Relaxed structures: Fm-3m Au(110) on R-3m KYS2(10-14)

3 cells of Au(110) on 1 of KYS2(10-14), with [001] along [1-210]; the film is strained by −1.0% and −2.1% in the plane and +2.6% along its normal. The learned potential PET-MAD placed the film on the substrate, for up to three pairs of terminations. DFT then relaxed up to 6 Å on each side of the interface, with the rest of the substrate held and the rest of the film rigid, and the same atoms of each slab alone.

The interface (Au24K7S14Y7), relaxed in r2SCAN+rVV10:
52
Lattice="4.0265 0 0 0 8.6315 0 0 0 44.8" pbc="T T F"
K 0.005 5.948 7.141
S 2.016 8.435 7.136
Y 0 1.541 7.519
S 2.015 3.459 7.487
S 0.001 1.663 10.163
Y 2.013 3.578 10.236
K 2.015 7.832 10.236
S 4.026 5.428 10.415
S 2.013 3.556 13.012
K 0 1.118 13.191
Y 0 5.434 13.191
S 2.013 7.311 13.37
S 0 5.435 15.949
K 2.013 2.996 16.129
Y 2.013 7.312 16.129
S 0 0.558 16.308
S 2.013 7.313 18.887
Y 0 0.559 19.067
K 0 4.875 19.067
S 2.013 2.437 19.246
S 0.003 0.545 21.821
K 2.021 6.734 21.946
Y 2.017 2.422 21.99
S 0.004 4.282 22.208
S 2.017 2.417 24.734
S 2.017 6.133 24.901
Y 0.004 4.303 24.97
K 0.007 8.617 25.015
Au 2.044 2.689 27.25
Au 2.043 5.659 27.3
Au 2.039 8.493 27.597
Au 0.028 4.163 28.635
Au 0.028 1.328 28.776
Au 0.028 7.032 28.818
Au 2.041 2.74 30.194
Au 2.042 5.576 30.19
Au 2.042 8.482 30.398
Au 0.03 4.159 31.745
Au 0.03 1.321 31.774
Au 0.03 6.999 31.786
Au 2.045 2.72 33.27
Au 2.045 5.597 33.27
Au 2.045 8.474 33.27
Au 0.03 1.282 34.738
Au 0.03 4.159 34.738
Au 0.03 7.036 34.738
Au 2.045 2.718 36.324
Au 2.045 5.595 36.324
Au 2.045 8.472 36.324
Au 0.034 1.279 37.66
Au 0.034 4.156 37.66
Au 0.034 7.033 37.66

The strained slab of Fm-3m Au(110) alone (Au24), relaxed in r2SCAN+rVV10:
24
Lattice="4.0265 0 0 0 8.6315 0 0 0 24" pbc="T T F"
Au 2.051 2.717 6.927
Au 2.051 5.594 6.927
Au 2.051 8.471 6.927
Au 0.037 1.278 8.24
Au 0.037 4.155 8.24
Au 0.037 7.033 8.24
Au 2.05 2.717 9.791
Au 2.05 5.594 9.791
Au 2.05 8.471 9.791
Au 0.037 1.278 11.246
Au 0.037 4.155 11.246
Au 0.037 7.033 11.246
Au 2.05 2.717 12.758
Au 2.05 5.594 12.758
Au 2.05 8.471 12.758
Au 0.035 1.28 14.227
Au 0.035 4.157 14.227
Au 0.035 7.034 14.227
Au 2.05 2.716 15.813
Au 2.05 5.593 15.813
Au 2.05 8.47 15.813
Au 0.039 1.276 17.149
Au 0.039 4.154 17.149
Au 0.039 7.031 17.149
